Relaxed structures: P-3m1 La2O3(0001) on F-43m ZnS(111)B

4 cells of La2O3(0001) on 4 of ZnS(111)B, with [2-1-10] along [10-1]; the film is strained by −3.2% and −3.2% in the plane and +4.1% along its normal. The learned potential PET-MAD placed the film on the substrate, for up to three pairs of terminations. DFT then relaxed up to 6 Å on each side of the interface, with the rest of the substrate held and the rest of the film rigid, and the same atoms of each slab alone.

The interface (24 La, 36 O, 32 S and 32 Zn atoms), relaxed in r2SCAN+rVV10:
124
Lattice="7.595 0 0 3.7975 6.5775 0 0 0 56" pbc="T T F"
Zn 5.695 1.235 7.097
Zn 3.918 4.321 7.096
Zn 7.482 4.325 7.097
S 3.657 2.116 7.196
S 7.733 2.116 7.197
S 9.497 5.485 7.241
S 5.697 5.645 7.2
Zn 3.785 2.186 9.517
Zn 7.609 2.187 9.518
Zn 5.697 5.496 9.52
Zn 9.496 5.483 9.618
S 0.006 0.004 10.346
S 3.794 0.004 10.345
S 1.9 3.284 10.346
S 5.697 3.288 10.33
Zn 0 0 12.664
Zn 3.798 0 12.664
Zn 1.899 3.289 12.664
Zn 5.696 3.289 12.664
S 1.899 1.096 13.439
S 5.696 1.096 13.439
S 3.798 4.385 13.439
S 7.595 4.385 13.439
Zn 1.899 1.096 15.764
Zn 5.696 1.096 15.764
Zn 3.798 4.385 15.764
Zn 7.595 4.385 15.764
S 3.798 2.192 16.539
S 7.595 2.192 16.539
S 5.696 5.481 16.539
S 9.494 5.481 16.539
Zn 3.798 2.192 18.865
Zn 7.595 2.192 18.865
Zn 5.696 5.481 18.865
Zn 9.494 5.481 18.865
S 0 0 19.64
S 3.798 0 19.64
S 1.899 3.289 19.64
S 5.696 3.289 19.64
Zn 0 0 21.966
Zn 3.798 0 21.966
Zn 1.899 3.289 21.966
Zn 5.696 3.289 21.966
S 1.899 1.096 22.741
S 5.696 1.096 22.741
S 3.798 4.385 22.741
S 7.595 4.385 22.741
Zn 1.89 1.1 25.063
Zn 5.703 1.1 25.063
Zn 3.796 4.384 25.073
Zn 7.594 4.375 25.063
S 3.796 2.185 25.817
S 5.701 5.484 25.817
S 9.487 5.484 25.817
S 7.594 2.192 25.893
Zn 3.796 2.065 28.125
Zn 5.803 5.542 28.125
Zn 9.383 5.543 28.125
Zn 7.593 2.191 28.23
S 1.921 3.301 28.979
S 5.671 3.301 28.979
S 3.796 6.548 28.979
S 7.593 6.576 29.089
Zn 3.796 4.383 29.829
O 3.794 4.382 31.699
O 1.873 1.105 31.837
O 5.714 1.106 31.837
O 7.591 4.356 31.836
La 7.591 6.574 32.327
La 7.591 0.037 32.49
La 5.727 3.265 32.49
La 9.455 3.265 32.489
O 3.793 2.231 34.02
O 7.591 2.189 34.002
O 5.656 5.457 34.02
O 9.526 5.456 34.019
La 1.902 1.089 35.563
La 5.685 1.089 35.563
La 3.793 4.382 35.574
La 7.591 4.39 35.562
O 7.591 0.009 36.281
O 5.703 3.279 36.282
O 9.479 3.279 36.282
O 7.591 6.574 36.285
O 1.895 1.093 38.075
O 5.692 1.093 38.075
O 3.793 4.381 38.075
O 7.591 4.381 38.075
La 5.692 3.285 38.787
La 9.489 3.285 38.787
La 7.591 6.574 38.787
La 11.388 6.574 38.787
O 3.795 2.189 40.347
O 7.592 2.189 40.347
O 5.693 5.477 40.347
O 9.491 5.477 40.347
La 1.895 1.093 41.907
La 5.693 1.093 41.907
La 3.794 4.381 41.907
La 7.591 4.381 41.907
O 5.692 3.285 42.618
O 9.49 3.285 42.618
O 7.591 6.574 42.618
O 11.389 6.574 42.618
O 1.896 1.092 44.386
O 5.694 1.092 44.386
O 3.795 4.38 44.386
O 7.592 4.38 44.386
La 5.69 3.286 45.112
La 9.488 3.286 45.112
La 7.589 6.575 45.112
La 11.387 6.575 45.112
O 3.798 2.182 46.667
O 7.596 2.182 46.667
O 5.697 5.47 46.667
O 9.495 5.47 46.667
La 1.894 1.094 48.25
La 5.691 1.094 48.25
La 3.792 4.383 48.25
La 7.59 4.383 48.25
O 5.692 3.286 48.959
O 9.49 3.286 48.959
O 7.591 6.574 48.959
O 11.388 6.574 48.959

The strained slab of P-3m1 La2O3(0001) alone (24 La and 36 O atoms), relaxed in r2SCAN+rVV10:
60
Lattice="7.595 0 0 3.7975 6.5775 0 0 0 30.24" pbc="T T F"
O 1.891 1.092 6.521
O 5.689 1.091 6.52
O 3.789 4.38 6.52
O 7.587 4.38 6.522
La 5.688 3.283 7.217
La 9.486 3.284 7.216
La 7.587 6.573 7.217
La 11.384 6.572 7.216
O 3.791 2.188 8.784
O 7.588 2.187 8.785
O 5.688 5.476 8.785
O 9.487 5.477 8.785
La 1.89 1.091 10.341
La 5.688 1.091 10.341
La 3.789 4.379 10.341
La 7.587 4.379 10.341
O 5.688 3.283 11.058
O 9.486 3.283 11.058
O 7.587 6.572 11.058
O 11.385 6.572 11.059
O 1.891 1.091 12.848
O 5.688 1.091 12.848
O 3.79 4.379 12.848
O 7.587 4.379 12.848
La 5.688 3.283 13.561
La 9.486 3.283 13.561
La 7.587 6.571 13.561
La 11.385 6.571 13.561
O 3.791 2.186 15.121
O 7.588 2.186 15.121
O 5.689 5.475 15.121
O 9.487 5.475 15.121
La 1.891 1.09 16.681
La 5.689 1.09 16.681
La 3.79 4.379 16.681
La 7.588 4.379 16.681
O 5.689 3.283 17.392
O 9.486 3.283 17.392
O 7.587 6.572 17.392
O 11.385 6.572 17.392
O 1.892 1.089 19.159
O 5.69 1.089 19.159
O 3.791 4.378 19.159
O 7.589 4.378 19.159
La 5.687 3.284 19.886
La 9.484 3.284 19.886
La 7.585 6.572 19.886
La 11.383 6.572 19.886
O 3.795 2.179 21.441
O 7.592 2.179 21.441
O 5.693 5.468 21.441
O 9.491 5.468 21.441
La 1.89 1.092 23.023
La 5.687 1.092 23.023
La 3.789 4.381 23.023
La 7.586 4.381 23.023
O 5.688 3.283 23.733
O 9.486 3.283 23.733
O 7.587 6.572 23.733
O 11.385 6.572 23.733

The interface (24 La, 36 O, 32 S and 32 Zn atoms), relaxed in r2SCAN+rVV10:
124
Lattice="7.595 0 0 3.7975 6.5775 0 0 0 57.6" pbc="T T F"
S 5.033 0.703 6.674
Zn 3.96 1.877 8.268
Zn 9.3 5.765 8.276
Zn 7.683 2.244 8.975
S 2.047 3.372 9.031
Zn 5.662 5.463 9.242
S 7.522 0.006 9.372
S 5.664 3.227 9.369
S 7.532 6.544 9.642
Zn 1.961 3.324 11.458
Zn 7.583 0.013 11.722
Zn 5.701 3.275 11.72
Zn 7.558 6.557 11.898
S 3.797 4.386 12.448
S 5.692 1.096 12.508
S 1.864 1.172 12.469
S 7.644 4.317 12.468
Zn 1.899 1.096 14.8
Zn 5.696 1.096 14.8
Zn 3.798 4.385 14.8
Zn 7.595 4.385 14.8
S 3.798 2.192 15.575
S 7.595 2.192 15.575
S 5.696 5.481 15.575
S 9.494 5.481 15.575
Zn 3.798 2.192 17.9
Zn 7.595 2.192 17.9
Zn 5.696 5.481 17.9
Zn 9.494 5.481 17.9
S 0 0 18.676
S 3.798 0 18.676
S 1.899 3.289 18.676
S 5.696 3.289 18.676
Zn 0 0 21.001
Zn 3.798 0 21.001
Zn 1.899 3.289 21.001
Zn 5.696 3.289 21.001
S 1.899 1.096 21.776
S 5.696 1.096 21.776
S 3.798 4.385 21.776
S 7.595 4.385 21.776
Zn 1.899 1.096 24.102
Zn 5.696 1.096 24.102
Zn 3.798 4.385 24.102
Zn 7.595 4.385 24.102
S 3.798 2.192 24.877
S 7.595 2.192 24.877
S 5.696 5.481 24.877
S 9.494 5.481 24.877
Zn 3.803 2.196 27.204
Zn 7.58 2.196 27.204
Zn 5.692 5.467 27.204
Zn 9.49 5.479 27.198
S 5.691 3.286 27.93
S 0.013 0.008 27.999
S 3.775 0.007 27.997
S 1.894 3.266 27.998
Zn 5.685 3.283 30.257
Zn 9.483 3.707 30.282
Zn 7.952 6.36 30.281
Zn 11.015 6.36 30.28
S 5.686 1.157 31.139
S 3.845 4.346 31.139
S 7.526 4.346 31.137
O 0.007 0.005 33.683
O 3.745 0.006 33.678
O 1.877 3.241 33.678
O 5.674 3.277 33.729
La 5.673 1.078 34.37
La 3.769 4.375 34.37
La 7.578 4.376 34.369
La 1.876 1.084 34.479
O 9.468 5.467 35.941
O 3.772 2.178 35.973
O 7.573 2.179 35.974
O 5.673 5.47 35.974
La 5.672 3.276 37.507
La 9.469 3.279 37.525
La 7.573 6.562 37.525
La 11.365 6.562 37.525
O 1.874 1.083 38.234
O 5.672 1.083 38.24
O 3.773 4.372 38.24
O 7.57 4.372 38.241
O 5.671 3.275 40.03
O 9.468 3.275 40.03
O 7.57 6.564 40.03
O 11.367 6.564 40.03
La 1.873 1.083 40.742
La 5.671 1.083 40.742
La 3.772 4.371 40.742
La 7.57 4.371 40.742
O 3.773 2.179 42.303
O 7.571 2.179 42.303
O 5.672 5.468 42.303
O 9.47 5.468 42.303
La 5.671 3.275 43.863
La 9.469 3.275 43.863
La 7.57 6.564 43.863
La 11.368 6.564 43.863
O 1.874 1.082 44.574
O 5.671 1.082 44.574
O 3.772 4.371 44.574
O 7.57 4.371 44.574
O 5.672 3.276 46.341
O 9.47 3.276 46.341
O 7.571 6.565 46.341
O 11.369 6.565 46.341
La 1.872 1.082 47.068
La 5.669 1.082 47.068
La 3.77 4.37 47.068
La 7.568 4.37 47.068
O 3.777 2.186 48.623
O 7.574 2.186 48.623
O 5.676 5.475 48.623
O 9.473 5.475 48.623
La 5.67 3.273 50.206
La 9.467 3.273 50.206
La 7.569 6.562 50.206
La 11.366 6.562 50.206
O 1.873 1.082 50.915
O 5.671 1.082 50.915
O 3.772 4.371 50.915
O 7.57 4.371 50.915
